Zr2CdN (Cmcm)

This crystal was modelled from Zr2ZnN (Cmcm; itself a constructed crystal) by replacing Zn by Cd.

How was it computed?
The geometry is from r2SCAN (500 eV cutoff) under symmetry constraints. Values from the hybrid HSE06, PBEsol and the machine-learned potential MACE-MPA-0 follow a separate relaxation.

Computing times, on virtual CPUs of a shared Intel Xeon server
Method | k-points | One run
r2SCAN | 11×8×11 | 4.4 min on 1 CPU
PBEsol | 11×8×11 | 2.4 min on 1 CPU
r2SCAN (second run) | 11×8×11 | 2.7 min on 2 CPUs
HSE06 | 9×7×9 | 91 s on 12 CPUs
MACE-MPA-0 | n/a | under 1 s on 1 CPU
One run is the wall time to compute the 8-atom cell from scratch, at fixed geometry with those k-points, plus any analysis of its bands, orbitals and charges, which differs between methods.

HSE06 tends to make a metal's bands too wide and its moments too large, so a GGA is often nearer to measurement. The density of states is a broadened average over interpolated bands, and can be 20% or more from the value at the Fermi level itself.

Where are the atoms?
{"space_group": "Cmcm (No. 63)", "abc_angstrom": [3.291, 18.1, 4.572], "angles": [90, 90, 90], "sites": [["N", "4c", 0, 0.2993, 0.25], ["Cd", "4c", 0, 0.5426, 0.25], ["Zr", "4c", 0, 0.1169, 0.75], ["Zr", "4c", 0, 0.7121, 0.25]]}

What does the calculation predict?
Property | r2SCAN | HSE06 | PBEsol | MACE-MPA-0
Formation energy (eV/atom) | −1.100 | −1.061 | −1.108 | −0.985
Volume per atom (Å³) | 17.02 | 16.93 | 16.53 | 17.23
Bulk modulus (GPa) | 133 | n/a | 137 | 124
Density of states at E_F (states/eV per atom) | 0.47 | 0.36 | 0.53 | n/a
Shear modulus (GPa) | 82 | n/a | 76 | 70
Debye temperature from elasticity (K) | 424 | n/a | 407 | 393
Highest phonon at Γ (cm⁻¹) | n/a | n/a | 540 | 463

It has no band gap in r2SCAN, and the states at the Fermi level are mainly Zr d. It has none in HSE06 either.

What is known of its stability?
At 0 K, PBEsol finds no imaginary vibration at the zone centre.